Relaxed structures: amorphous Al0.5P0.5O1.22N0.52 on 4H-SiC

The learned potential PET-MAD made the insulator by melting and quenching. DFT then relaxed each cell, the stacks only partly.

A periodic stack with two interfaces, and hydrogen caps where the channel is cut (Al20C120H24N24O56P20Si120), relaxed in r2SCAN:
384
Lattice="9.2284 5.328 0 -9.2284 5.328 0 0 0 45.078" pbc="T T T"
Si -1.538 2.665 0.005
Si 6.091 5.347 0.044
Si -4.622 7.95 0.035
Si 1.543 8.081 0.018
Si -4.613 2.705 0.072
Si 1.619 2.704 0.063
Si -6.197 5.356 0.06
Si 3.046 5.364 0.091
C -0.024 7.153 0.499
C 0.021 1.812 0.597
C -1.544 4.447 0.562
C 4.579 4.433 0.624
C -7.752 4.492 0.639
C -4.618 4.486 0.583
C 7.644 4.458 0.602
C -3.076 7.107 0.647
C -3.075 1.789 0.658
C 1.531 4.473 0.684
C -6.14 7.093 0.71
C 3.049 7.146 0.659
Si -3.071 1.776 2.531
Si 0.006 1.78 2.505
Si -1.541 4.441 2.482
Si 1.535 4.445 2.541
Si 4.609 4.432 2.527
Si 7.682 4.438 2.504
Si -7.706 4.451 2.524
Si -4.609 4.455 2.498
Si -3.074 7.101 2.511
Si -0.008 7.114 2.47
Si 3.065 7.111 2.536
Si -6.146 7.098 2.556
C -1.538 0.888 3.142
C 1.538 0.888 3.142
C -6.152 3.552 3.142
C -3.076 3.552 3.142
C 0 3.552 3.142
C 3.076 3.552 3.142
C 6.152 3.552 3.142
C -4.614 6.216 3.142
C -1.538 6.216 3.142
C 1.538 6.216 3.142
C 4.614 6.216 3.142
C 0 8.88 3.142
Si -1.538 0.888 5.036
Si 1.538 0.888 5.036
Si -6.152 3.552 5.036
Si -3.076 3.552 5.036
Si 0 3.552 5.036
Si 3.076 3.552 5.036
Si 6.152 3.552 5.036
Si -4.614 6.216 5.036
Si -1.538 6.216 5.036
Si 1.538 6.216 5.036
Si 4.614 6.216 5.036
Si 0 8.88 5.036
C -3.076 1.776 5.666
C 0 1.776 5.666
C 3.076 1.776 5.666
C -7.69 4.44 5.666
C -4.614 4.44 5.666
C -1.538 4.44 5.666
C 1.538 4.44 5.666
C 4.614 4.44 5.666
C 7.69 4.44 5.666
C -3.076 7.104 5.666
C 0 7.104 5.666
C 3.076 7.104 5.666
Si -3.076 1.776 7.554
Si 0 1.776 7.554
Si 3.076 1.776 7.554
Si -7.69 4.44 7.554
Si -4.614 4.44 7.554
Si -1.538 4.44 7.554
Si 1.538 4.44 7.554
Si 4.614 4.44 7.554
Si 7.69 4.44 7.554
Si -3.076 7.104 7.554
Si 0 7.104 7.554
Si 3.076 7.104 7.554
C 0 0 8.178
C -4.614 2.664 8.178
C -1.538 2.664 8.178
C 1.538 2.664 8.178
C 4.614 2.664 8.178
C -6.152 5.328 8.178
C -3.076 5.328 8.178
C 0 5.328 8.178
C 3.076 5.328 8.178
C 6.152 5.328 8.178
C -1.538 7.992 8.178
C 1.538 7.992 8.178
Si 0 0 10.071
Si -4.614 2.664 10.071
Si -1.538 2.664 10.071
Si 1.538 2.664 10.071
Si 4.614 2.664 10.071
Si -6.152 5.328 10.071
Si -3.076 5.328 10.071
Si 0 5.328 10.071
Si 3.076 5.328 10.071
Si 6.152 5.328 10.071
Si -1.538 7.992 10.071
Si 1.538 7.992 10.071
C -3.076 1.776 10.702
C 0 1.776 10.702
C 3.076 1.776 10.702
C -7.69 4.44 10.702
C -4.614 4.44 10.702
C -1.538 4.44 10.702
C 1.538 4.44 10.702
C 4.614 4.44 10.702
C 7.69 4.44 10.702
C -3.076 7.104 10.702
C 0 7.104 10.702
C 3.076 7.104 10.702
H -3.076 1.776 11.772
H 0 1.776 11.772
H 3.076 1.776 11.772
H -7.69 4.44 11.772
H -4.614 4.44 11.772
H -1.538 4.44 11.772
H 1.538 4.44 11.772
H 4.614 4.44 11.772
H 7.69 4.44 11.772
H -3.076 7.104 11.772
H 0 7.104 11.772
H 3.076 7.104 11.772
H -3.076 1.776 15.632
H 0 1.776 15.632
H 3.076 1.776 15.632
H -7.69 4.44 15.632
H -4.614 4.44 15.632
H -1.538 4.44 15.632
H 1.538 4.44 15.632
H 4.614 4.44 15.632
H 7.69 4.44 15.632
H -3.076 7.104 15.632
H 0 7.104 15.632
H 3.076 7.104 15.632
C -3.076 1.776 16.702
C 0 1.776 16.702
C 3.076 1.776 16.702
C -7.69 4.44 16.702
C -4.614 4.44 16.702
C -1.538 4.44 16.702
C 1.538 4.44 16.702
C 4.614 4.44 16.702
C 7.69 4.44 16.702
C -3.076 7.104 16.702
C 0 7.104 16.702
C 3.076 7.104 16.702
Si 0 0 17.333
Si -4.614 2.664 17.333
Si -1.538 2.664 17.333
Si 1.538 2.664 17.333
Si 4.614 2.664 17.333
Si -6.152 5.328 17.333
Si -3.076 5.328 17.333
Si 0 5.328 17.333
Si 3.076 5.328 17.333
Si 6.152 5.328 17.333
Si -1.538 7.992 17.333
Si 1.538 7.992 17.333
C 0 0 19.227
C -4.614 2.664 19.227
C -1.538 2.664 19.227
C 1.538 2.664 19.227
C 4.614 2.664 19.227
C -6.152 5.328 19.227
C -3.076 5.328 19.227
C 0 5.328 19.227
C 3.076 5.328 19.227
C 6.152 5.328 19.227
C -1.538 7.992 19.227
C 1.538 7.992 19.227
Si -3.076 1.776 19.85
Si 0 1.776 19.85
Si 3.076 1.776 19.85
Si -7.69 4.44 19.85
Si -4.614 4.44 19.85
Si -1.538 4.44 19.85
Si 1.538 4.44 19.85
Si 4.614 4.44 19.85
Si 7.69 4.44 19.85
Si -3.076 7.104 19.85
Si 0 7.104 19.85
Si 3.076 7.104 19.85
C -3.076 1.776 21.738
C 0 1.776 21.738
C 3.076 1.776 21.738
C -7.69 4.44 21.738
C -4.614 4.44 21.738
C -1.538 4.44 21.738
C 1.538 4.44 21.738
C 4.614 4.44 21.738
C 7.69 4.44 21.738
C -3.076 7.104 21.738
C 0 7.104 21.738
C 3.076 7.104 21.738
Si -1.538 0.888 22.369
Si 1.538 0.888 22.369
Si -6.152 3.552 22.369
Si -3.076 3.552 22.369
Si 0 3.552 22.369
Si 3.076 3.552 22.369
Si 6.152 3.552 22.369
Si -4.614 6.216 22.369
Si -1.538 6.216 22.369
Si 1.538 6.216 22.369
Si 4.614 6.216 22.369
Si 0 8.88 22.369
C -1.538 0.888 24.262
C 1.538 0.888 24.262
C -6.152 3.552 24.262
C -3.076 3.552 24.262
C 0 3.552 24.262
C 3.076 3.552 24.262
C 6.152 3.552 24.262
C -4.614 6.216 24.262
C -1.538 6.216 24.262
C 1.538 6.216 24.262
C 4.614 6.216 24.262
C 0 8.88 24.262
Si -7.684 4.437 24.849
Si 0.007 1.768 24.881
Si 3.072 1.783 24.884
Si -4.609 4.431 24.869
Si -1.537 4.43 24.897
Si 1.527 4.441 24.905
Si 4.621 4.432 24.889
Si 7.691 4.452 24.912
Si -3.069 7.096 24.904
Si 0.011 7.105 24.901
Si 3.08 7.097 24.918
Si 6.147 7.081 24.905
C 0.039 1.736 26.745
C -7.649 4.421 26.699
C -4.597 4.409 26.726
C 3.072 1.784 26.768
C -1.527 4.388 26.787
C 1.508 4.444 26.797
C 4.633 4.388 26.76
C 6.141 7.024 26.784
C -3.041 7.066 26.819
C 0.038 7.111 26.805
C 3.096 7.068 26.847
C -1.512 9.78 26.832
Si -6.114 5.323 27.295
Si -1.521 2.547 27.385
Si 1.518 2.672 27.437
Si -9.143 5.311 27.36
Si -3.063 5.254 27.374
Si -0.034 5.34 27.422
Si 3.086 5.25 27.413
Si -4.606 7.949 27.377
Si -1.49 7.997 27.428
Si 1.59 8.014 27.391
Si 4.653 7.963 27.435
Si 6.125 5.246 27.5
N -1.528 2.372 29.043
O -4.398 2.714 29.037
O 3.176 4.966 28.974
O -8.748 5.218 29.027
N -6.125 5.317 29.045
O -0.313 5.539 29.048
O -1.379 8.131 29.017
O 1.368 2.715 29.052
O -3.235 5.112 29.055
O -4.629 7.805 29.057
O 1.72 8.386 29.057
O 5.968 4.847 29.186
P -7.419 4.542 29.626
Al -2.92 3.239 29.819
Al -4.592 6.125 29.794
Al -0.057 2.752 30.022
Al 4.271 4.21 30.08
Al -2.005 9.22 30.174
P -0.416 5.471 30.642
O -1.125 4.071 30.839
N 1.104 5.287 31.034
N -7.392 4.572 31.198
O -3.114 8.343 31.244
O -3.046 1.82 31.274
O 3.491 3.108 31.33
N -1.279 6.567 31.344
O 7.998 4.813 31.36
N 3.846 5.737 31.375
O -3.909 6.034 31.418
O 0.038 1.753 31.473
O -5.038 2.955 31.746
Al -1.532 1.06 31.836
P -2.72 6.96 31.863
P 2.274 5.687 31.968
P 4.785 6.905 32.05
Al -8.044 5.954 32.233
Al 2.588 8.659 32.319
O 2.018 7.016 32.695
P 3.061 3.093 32.79
O 2.15 1.902 32.992
O 2.329 4.489 33.076
O -2.738 7.054 33.401
O -1.578 1.109 33.637
N 5.056 6.614 33.575
N 0.75 10.195 33.68
O 4.121 3.032 33.861
O -6.108 4.035 33.855
N 6.564 4.423 34.431
Al 8.355 4.881 34.437
P 6.238 6.007 34.397
Al -3.523 8.156 34.553
P -7.282 4.518 34.677
O -6.873 5.629 35.62
O 1.473 8.615 35.594
O 6.515 6.626 35.757
O -0.428 10.092 36.154
N -3.55 7.453 36.366
O -1.803 5.231 36.805
P 0.444 8.998 36.799
O 0.876 2.174 36.916
O -0.366 7.711 36.907
O 3.5 3.505 37.028
O -3.462 3.194 37.137
Al -1.927 6.971 37.212
Al -7.352 5.982 37.277
O 5.053 5.345 37.358
P -4.764 7.591 37.379
Al 6.192 6.718 37.508
P -2.452 4.161 37.682
O -5.678 6.437 37.75
O -1.272 3.037 37.977
N 1.284 9.63 37.994
P 0.329 3.017 38.064
P 4.096 4.514 38.17
O 0.728 4.456 38.254
O 7.552 5.602 38.581
N 4.878 3.086 38.816
O -3.004 4.888 38.886
O -2.053 7.515 38.897
O 3.164 5.166 39.069
O 0.734 2.152 39.266
O 3.669 8.39 39.346
N 5.795 6.905 39.407
Al 1.868 8.578 39.483
O 1.042 7.1 39.666
Al 0.623 5.463 39.855
P 6.846 5.769 39.922
P -3.073 8.104 39.868
P 4.757 7.844 40.248
O -0.92 5.014 40.507
N 6.469 4.203 40.591
Al -2.608 5.033 40.647
Al 1.574 2.656 40.69
O -3.709 3.62 41.01
N -7.393 4.314 41.032
O 1.613 4.409 41.002
N -3.175 6.943 41.054
N 3.087 1.88 41.168
O 4.118 6.827 41.224
N 7.436 6.184 41.375
O 0.293 2.243 41.82
Al 7.202 4.523 42.388
P -0.8 1.472 42.451
P -7.166 4.343 42.496
P 3.126 1.869 42.685
Al 1.658 4.546 42.718
P -3.126 7.037 42.703
Al 4.487 6.388 42.808
N 8.792 5.431 43.302
N -2.898 5.575 43.255
N -2.041 8.175 43.257
O -1.535 2.48 43.421
O 5.87 5.373 43.436
N -6.452 5.536 43.372
N -4.62 7.612 43.361
O 1.737 8.449 43.429
N 2.105 2.881 43.508
O 0.27 5.242 43.451
O 3.07 5.477 43.469
O 4.606 7.916 43.562
Si -3.05 5.363 44.946
Si -0.087 0.052 45.029
Si 0.012 5.336 45.031
Si -1.627 8.029 44.98

A periodic stack with two interfaces, and hydrogen caps where the channel is cut (Al20C120H24N24O56P20Si120), relaxed in r2SCAN:
384
Lattice="9.2284 5.328 0 -9.2284 5.328 0 0 0 44.6298" pbc="T T T"
Si 3.106 5.237 0.026
Si -6.136 5.267 0.03
Si -3.064 5.306 0
Si 0.025 5.31 -0.001
Si -4.621 7.956 -0.002
Si -1.523 7.968 0.024
Si 1.556 2.626 0.095
C 0.001 1.727 0.534
C -3.039 1.755 0.639
C -4.606 4.39 0.625
C -1.506 4.429 0.629
C 4.672 4.415 0.595
C 3.105 7.034 0.588
C -3.074 7.093 0.629
C 0.029 7.076 0.619
C -1.49 9.746 0.63
C 1.56 9.711 0.596
C 1.547 4.412 0.659
C -6.145 7.05 0.67
Si -3.069 1.775 2.511
Si -0.006 1.762 2.49
Si -4.613 4.429 2.508
Si -1.533 4.438 2.511
Si 1.536 4.44 2.532
Si 4.63 4.436 2.504
Si -6.147 7.09 2.535
Si -3.08 7.106 2.51
Si 0.007 7.098 2.51
Si 3.082 7.089 2.501
Si -1.528 9.768 2.511
Si 1.539 9.757 2.506
C -1.538 0.888 3.142
C 1.538 0.888 3.142
C -6.152 3.552 3.142
C -3.076 3.552 3.142
C 0 3.552 3.142
C 3.076 3.552 3.142
C 6.152 3.552 3.142
C -4.614 6.216 3.142
C -1.538 6.216 3.142
C 1.538 6.216 3.142
C 4.614 6.216 3.142
C 0 8.88 3.142
Si -1.538 0.888 5.036
Si 1.538 0.888 5.036
Si -6.152 3.552 5.036
Si -3.076 3.552 5.036
Si 0 3.552 5.036
Si 3.076 3.552 5.036
Si 6.152 3.552 5.036
Si -4.614 6.216 5.036
Si -1.538 6.216 5.036
Si 1.538 6.216 5.036
Si 4.614 6.216 5.036
Si 0 8.88 5.036
C -3.076 1.776 5.666
C 0 1.776 5.666
C 3.076 1.776 5.666
C -7.69 4.44 5.666
C -4.614 4.44 5.666
C -1.538 4.44 5.666
C 1.538 4.44 5.666
C 4.614 4.44 5.666
C 7.69 4.44 5.666
C -3.076 7.104 5.666
C 0 7.104 5.666
C 3.076 7.104 5.666
Si -3.076 1.776 7.554
Si 0 1.776 7.554
Si 3.076 1.776 7.554
Si -7.69 4.44 7.554
Si -4.614 4.44 7.554
Si -1.538 4.44 7.554
Si 1.538 4.44 7.554
Si 4.614 4.44 7.554
Si 7.69 4.44 7.554
Si -3.076 7.104 7.554
Si 0 7.104 7.554
Si 3.076 7.104 7.554
C 0 0 8.178
C -4.614 2.664 8.178
C -1.538 2.664 8.178
C 1.538 2.664 8.178
C 4.614 2.664 8.178
C -6.152 5.328 8.178
C -3.076 5.328 8.178
C 0 5.328 8.178
C 3.076 5.328 8.178
C 6.152 5.328 8.178
C -1.538 7.992 8.178
C 1.538 7.992 8.178
Si 0 0 10.071
Si -4.614 2.664 10.071
Si -1.538 2.664 10.071
Si 1.538 2.664 10.071
Si 4.614 2.664 10.071
Si -6.152 5.328 10.071
Si -3.076 5.328 10.071
Si 0 5.328 10.071
Si 3.076 5.328 10.071
Si 6.152 5.328 10.071
Si -1.538 7.992 10.071
Si 1.538 7.992 10.071
C -3.076 1.776 10.702
C 0 1.776 10.702
C 3.076 1.776 10.702
C -7.69 4.44 10.702
C -4.614 4.44 10.702
C -1.538 4.44 10.702
C 1.538 4.44 10.702
C 4.614 4.44 10.702
C 7.69 4.44 10.702
C -3.076 7.104 10.702
C 0 7.104 10.702
C 3.076 7.104 10.702
H -3.076 1.776 11.772
H 0 1.776 11.772
H 3.076 1.776 11.772
H -7.69 4.44 11.772
H -4.614 4.44 11.772
H -1.538 4.44 11.772
H 1.538 4.44 11.772
H 4.614 4.44 11.772
H 7.69 4.44 11.772
H -3.076 7.104 11.772
H 0 7.104 11.772
H 3.076 7.104 11.772
H -3.076 1.776 15.632
H 0 1.776 15.632
H 3.076 1.776 15.632
H -7.69 4.44 15.632
H -4.614 4.44 15.632
H -1.538 4.44 15.632
H 1.538 4.44 15.632
H 4.614 4.44 15.632
H 7.69 4.44 15.632
H -3.076 7.104 15.632
H 0 7.104 15.632
H 3.076 7.104 15.632
C -3.076 1.776 16.702
C 0 1.776 16.702
C 3.076 1.776 16.702
C -7.69 4.44 16.702
C -4.614 4.44 16.702
C -1.538 4.44 16.702
C 1.538 4.44 16.702
C 4.614 4.44 16.702
C 7.69 4.44 16.702
C -3.076 7.104 16.702
C 0 7.104 16.702
C 3.076 7.104 16.702
Si 0 0 17.333
Si -4.614 2.664 17.333
Si -1.538 2.664 17.333
Si 1.538 2.664 17.333
Si 4.614 2.664 17.333
Si -6.152 5.328 17.333
Si -3.076 5.328 17.333
Si 0 5.328 17.333
Si 3.076 5.328 17.333
Si 6.152 5.328 17.333
Si -1.538 7.992 17.333
Si 1.538 7.992 17.333
C 0 0 19.227
C -4.614 2.664 19.227
C -1.538 2.664 19.227
C 1.538 2.664 19.227
C 4.614 2.664 19.227
C -6.152 5.328 19.227
C -3.076 5.328 19.227
C 0 5.328 19.227
C 3.076 5.328 19.227
C 6.152 5.328 19.227
C -1.538 7.992 19.227
C 1.538 7.992 19.227
Si -3.076 1.776 19.85
Si 0 1.776 19.85
Si 3.076 1.776 19.85
Si -7.69 4.44 19.85
Si -4.614 4.44 19.85
Si -1.538 4.44 19.85
Si 1.538 4.44 19.85
Si 4.614 4.44 19.85
Si 7.69 4.44 19.85
Si -3.076 7.104 19.85
Si 0 7.104 19.85
Si 3.076 7.104 19.85
C -3.076 1.776 21.738
C 0 1.776 21.738
C 3.076 1.776 21.738
C -7.69 4.44 21.738
C -4.614 4.44 21.738
C -1.538 4.44 21.738
C 1.538 4.44 21.738
C 4.614 4.44 21.738
C 7.69 4.44 21.738
C -3.076 7.104 21.738
C 0 7.104 21.738
C 3.076 7.104 21.738
Si -1.538 0.888 22.369
Si 1.538 0.888 22.369
Si -6.152 3.552 22.369
Si -3.076 3.552 22.369
Si 0 3.552 22.369
Si 3.076 3.552 22.369
Si 6.152 3.552 22.369
Si -4.614 6.216 22.369
Si -1.538 6.216 22.369
Si 1.538 6.216 22.369
Si 4.614 6.216 22.369
Si 0 8.88 22.369
C -1.538 0.888 24.262
C 1.538 0.888 24.262
C -6.152 3.552 24.262
C -3.076 3.552 24.262
C 0 3.552 24.262
C 3.076 3.552 24.262
C 6.152 3.552 24.262
C -4.614 6.216 24.262
C -1.538 6.216 24.262
C 1.538 6.216 24.262
C 4.614 6.216 24.262
C 0 8.88 24.262
Si -3.089 1.789 24.907
Si -0.003 1.784 24.877
Si -7.689 4.44 24.88
Si -4.62 4.44 24.933
Si -1.554 4.448 24.891
Si 1.522 4.444 24.866
Si 7.686 4.438 24.916
Si 4.625 4.457 24.9
Si -6.14 7.108 24.909
Si -3.076 7.115 24.905
Si -0.015 7.097 24.879
Si 3.073 7.106 24.863
C 1.47 4.462 26.738
C 3.03 7.114 26.715
C 1.522 9.774 26.744
C -3.11 1.845 26.82
C -0.019 1.823 26.774
C 3.102 1.814 26.801
C -1.606 4.486 26.787
C 4.631 4.534 26.769
C -0.053 7.093 26.768
C -3.085 7.163 26.794
C -4.649 4.452 26.881
C 7.692 4.47 26.866
Si 0.032 0.045 27.347
Si 1.558 2.699 27.314
Si 3.026 5.342 27.322
Si 1.498 7.973 27.334
Si -1.562 2.736 27.387
Si -0.073 5.324 27.383
Si -1.538 8.008 27.436
Si 4.501 7.979 27.441
Si 4.64 2.794 27.469
Si -6.199 5.35 27.48
Si -3.141 5.414 27.483
Si 6.178 5.429 27.512
O 2.899 5.181 28.893
O 1.347 7.782 28.914
O 0.204 0.186 29.004
O 1.629 2.727 28.956
N 4.891 3.073 29.13
O -0.361 5.205 29.098
O -3.156 5.69 29.093
O 4.101 7.744 29.064
N -1.521 2.87 29.189
N -6.394 5.305 29.152
N 6.409 5.781 29.192
O -1.45 7.897 29.211
Al -3.137 7.285 29.844
P -7.723 5.382 29.916
P -2.351 1.66 30.028
Al 3.949 4.401 30.006
P -0.799 4.1 30.134
Al 0.145 8.012 30.088
P 1.639 2.83 30.503
P 4.168 7.396 30.6
O 1.485 1.312 30.919
N -3.502 2.468 30.873
N 0.954 9.549 30.888
N 0.428 3.672 30.985
O 4.086 5.908 30.96
O 2.945 3.345 31.056
O -1.278 1.346 31.189
O -1.834 4.565 31.209
O 0.776 7.328 31.649
O -3.134 7.655 31.625
N 3.279 8.286 31.563
P 1.754 8.534 31.886
Al -2.951 3.58 32.181
P -1.079 1.322 32.779
N -5.071 6.328 32.8
P -3.99 7.487 32.876
O 8.1 5.159 33.076
O -2.509 2.021 33.214
O 1.582 9.13 33.341
N 0.086 2.081 33.391
O 4.849 3.489 33.527
O -3.738 4.229 33.61
P -4.513 5.515 34.061
O -1.145 8.221 34.056
N -3.144 6.666 34.2
Al -0.049 9.621 34.184
N 3.989 7.498 34.652
Al -0.058 3.027 34.846
O -0.454 4.814 34.778
Al 5.801 7.168 34.769
P 2.891 6.428 35.006
P -2.074 7.556 35.02
O 1.617 7.192 35.12
Al 2.763 8.901 35.23
Al 4.529 3.935 35.275
N -5.484 5.236 35.274
N 2.969 4.945 35.36
N 5.723 5.511 35.504
O -1.831 2.606 35.647
O 1.098 9.483 35.644
O -2.883 8.542 35.91
N 8.317 5.199 35.968
O -1.131 6.869 36.046
P -0.483 5.45 36.158
O 0.851 2.991 36.252
O 3.593 2.771 36.362
P 6.809 4.978 36.485
O -3.778 3.388 36.657
Al -6.048 6.409 36.699
Al 2.073 4.051 36.828
O -1.736 4.783 36.91
P 0.444 10.249 36.861
P -2.219 3.308 36.977
O 0.719 5.499 37.005
O -7.768 5.994 37.148
O 3.064 8.665 37.157
P -4.874 2.963 37.811
N 6.597 4.882 38.032
O 4.534 6.815 38.017
O 0.1 9.431 38.091
N -1.949 2.648 38.33
O -5.416 5.853 38.255
O 2.408 4.332 38.533
O -2.008 7.347 38.523
Al -1.488 8.948 38.812
N -4.29 3.762 39.132
Al 5.469 5.79 39.205
P -5.09 5.251 39.62
P -2.737 3.006 39.694
P 2.671 4.709 39.997
O 4.128 5.202 40.085
Al -2.453 7.029 40.144
O -6.318 4.756 40.43
N 6.214 6.973 40.434
O -2.06 4.048 40.527
O 1.729 5.839 40.509
N -4.128 6.175 40.464
O -2.074 8.971 40.51
N 2.596 3.386 40.88
O -1.095 6.314 41.017
O 0.5 8.605 41.021
Al 0.58 6.782 41.548
Al -1.001 9.244 41.894
Al 1.826 9.502 41.927
Al -1.597 4.888 42.067
Al -4.588 6.117 42.247
Al 6.196 7.07 42.271
P 2.96 3.376 42.386
N 4.283 2.542 42.888
O -1.694 2.824 42.938
O 1.679 7.883 42.943
O 0.189 10.338 42.855
O 3.065 4.846 43.015
O -6.141 5.199 42.954
N -3.108 5.363 42.961
O -0.01 5.351 42.958
O 6.501 5.461 42.975
O 4.751 7.758 42.984
O 1.695 2.711 43.08
O -1.464 8.061 43.052
Si 0.042 10.578 44.546
Si -1.538 2.68 44.595
Si 6.239 5.314 44.608
Si 1.582 7.916 44.608
Si 4.649 7.932 44.595
